Relaxed structures: Pt(111) on TiO2(100) (rutile structure)

The metal film is strained to fit the substrate, and the learned potential PET-MAD placed it. DFT then relaxed the substrate's upper half and the film's two nearest planes, with the rest of the film rigid.

The substrate's slab alone (40 O and 20 Ti atoms), relaxed in r2SCAN+rVV10:
60
Lattice="-4.5833 -5.9037 0 9.1667 -2.9518 0 0 0 28.8355" pbc="T T F"
O -2.968 -5.904 5.5
O 1.616 -5.904 5.5
O 6.199 -5.904 5.5
O 1.616 -2.952 5.5
O 6.199 -2.952 5.5
Ti 2.113 -7.379 6.474
Ti -2.47 -4.427 6.474
Ti 2.113 -4.427 6.474
Ti 6.697 -4.427 6.474
Ti 2.113 -1.476 6.474
O -1.281 -5.904 7.274
O 3.303 -5.904 7.274
O -1.281 -2.952 7.274
O 3.303 -2.952 7.274
O 7.886 -2.952 7.274
O 0.923 -7.38 7.854
O 5.506 -7.38 7.854
O 0.923 -4.428 7.854
O 5.506 -4.428 7.854
O 0.923 -1.476 7.854
Ti -0.134 -5.903 8.718
Ti 4.449 -5.903 8.718
Ti -0.134 -2.951 8.718
Ti 4.449 -2.951 8.718
Ti 9.033 -2.951 8.718
O 3.686 -7.38 9.639
O -0.897 -4.428 9.639
O 3.686 -4.428 9.639
O -0.897 -1.476 9.639
O 3.686 -1.476 9.639
O -3.198 -5.904 10.172
O 1.385 -5.904 10.172
O 5.969 -5.904 10.172
O 1.385 -2.952 10.172
O 5.969 -2.952 10.172
Ti 2.163 -7.38 11.079
Ti -2.421 -4.428 11.079
Ti 2.163 -4.428 11.079
Ti 6.746 -4.428 11.079
Ti 2.163 -1.476 11.079
O -1.354 -5.904 11.932
O 3.23 -5.904 11.932
O -1.354 -2.952 11.932
O 3.23 -2.952 11.932
O 7.813 -2.952 11.932
O 1.026 -7.38 12.531
O 5.61 -7.38 12.531
O 1.026 -4.428 12.531
O 5.61 -4.428 12.531
O 1.026 -1.476 12.531
Ti -0.171 -5.904 13.32
Ti 4.413 -5.904 13.32
Ti -0.171 -2.952 13.32
Ti 4.413 -2.952 13.32
Ti 8.996 -2.952 13.32
O 3.909 -7.38 14.29
O -0.674 -4.428 14.29
O 3.909 -4.428 14.29
O -0.674 -1.476 14.29
O 3.909 -1.476 14.29

The strained film alone (40 Pt atoms), relaxed in r2SCAN+rVV10:
40
Lattice="-4.5833 -5.9037 0 9.1667 -2.9518 0 0 0 28.8355" pbc="T T F"
Pt 4.082 -7.238 16.616
Pt -0.502 -5.762 16.616
Pt 2.248 -5.171 16.616
Pt 4.998 -4.581 16.616
Pt 7.748 -3.991 16.616
Pt -2.335 -3.695 16.616
Pt 0.415 -3.105 16.616
Pt 3.165 -2.515 16.616
Pt 5.915 -1.924 16.616
Pt 1.332 -0.448 16.616
Pt 2.881 -8.303 18.873
Pt -1.703 -6.827 18.873
Pt 1.047 -6.236 18.873
Pt 3.797 -5.646 18.873
Pt 6.547 -5.056 18.873
Pt -3.536 -4.76 18.873
Pt -0.786 -4.17 18.873
Pt 1.964 -3.58 18.873
Pt 4.714 -2.989 18.873
Pt 0.131 -1.513 18.873
Pt 4.421 -8.782 21.093
Pt -0.163 -7.307 21.093
Pt 2.587 -6.716 21.093
Pt 5.337 -6.126 21.093
Pt -1.996 -5.24 21.093
Pt 0.754 -4.65 21.093
Pt 3.504 -4.06 21.093
Pt 6.254 -3.469 21.093
Pt -1.08 -2.584 21.093
Pt 1.67 -1.993 21.093
Pt 1.365 -7.798 23.359
Pt 4.115 -7.208 23.359
Pt -3.218 -6.323 23.359
Pt -0.468 -5.732 23.359
Pt 2.282 -5.142 23.359
Pt 5.032 -4.551 23.359
Pt 7.782 -3.961 23.359
Pt -2.302 -3.666 23.359
Pt 0.448 -3.076 23.359
Pt 3.198 -2.485 23.359
